Relaxed structures from a DFT study of the reaction CHC* → CH* + C* on Ru(0001) precovered with 3.9 CN per nm²

They can include metastable forms and reference structures, such as a clean host or a free molecule. Learned potentials proposed many of the starting structures, and made any amorphous part.

A slab (C4N4Ru64), relaxed in rev-vdW-DF2 with the first 32 atoms held:
72
Lattice="10.8425 0 0 -5.4212 9.3898 0 0 0 22.5" pbc="T T F"
Ru 0 1.565 6
Ru 2.711 1.565 6
Ru 5.421 1.565 6
Ru 8.132 1.565 6
Ru -1.355 3.912 6
Ru 1.355 3.912 6
Ru 4.066 3.912 6
Ru 6.777 3.912 6
Ru -2.711 6.26 6
Ru 0 6.26 6
Ru 2.711 6.26 6
Ru 5.421 6.26 6
Ru -4.066 8.607 6
Ru -1.355 8.607 6
Ru 1.355 8.607 6
Ru 4.066 8.607 6
Ru 1.355 0.783 8.138
Ru 4.066 0.783 8.138
Ru 6.777 0.783 8.138
Ru 9.487 0.783 8.138
Ru 0 3.13 8.138
Ru 2.711 3.13 8.138
Ru 5.421 3.13 8.138
Ru 8.132 3.13 8.138
Ru -1.355 5.477 8.138
Ru 1.355 5.477 8.138
Ru 4.066 5.477 8.138
Ru 6.777 5.477 8.138
Ru -2.711 7.825 8.138
Ru 0 7.825 8.138
Ru 2.711 7.825 8.138
Ru 5.421 7.825 8.138
Ru 2.719 1.549 10.28
Ru -0.002 1.572 10.276
Ru 5.427 1.568 10.254
Ru 8.133 1.573 10.275
Ru -1.355 3.901 10.275
Ru 1.359 3.917 10.256
Ru 4.079 3.914 10.268
Ru 6.794 3.917 10.272
Ru -2.712 6.259 10.272
Ru 0.014 6.259 10.259
Ru 2.716 6.26 10.258
Ru 5.438 6.257 10.269
Ru -4.083 8.617 10.255
Ru -1.354 8.611 10.274
Ru 1.365 8.607 10.272
Ru 4.065 8.599 10.256
Ru 1.369 0.77 12.321
Ru 2.725 3.103 12.33
Ru 8.172 3.13 12.326
Ru -1.344 5.476 12.342
Ru 4.11 5.467 12.312
Ru 6.752 5.464 12.331
Ru -2.728 7.823 12.349
Ru 0.027 7.765 12.348
Ru 4.092 0.773 12.357
Ru 6.765 0.78 12.352
Ru 9.5 0.806 12.351
Ru -0.001 3.106 12.356
Ru 5.437 3.199 12.376
Ru 1.384 5.489 12.374
Ru 2.695 7.798 12.374
Ru 5.457 7.814 12.359
C 5.432 1.866 13.823
C 1.403 4.108 13.8
C 3.874 8.496 13.796
C -1.652 7.18 13.863
N 1.345 2.955 14.242
N 4.875 9.099 14.212
N 5.384 0.719 14.274
N -0.674 6.63 14.346
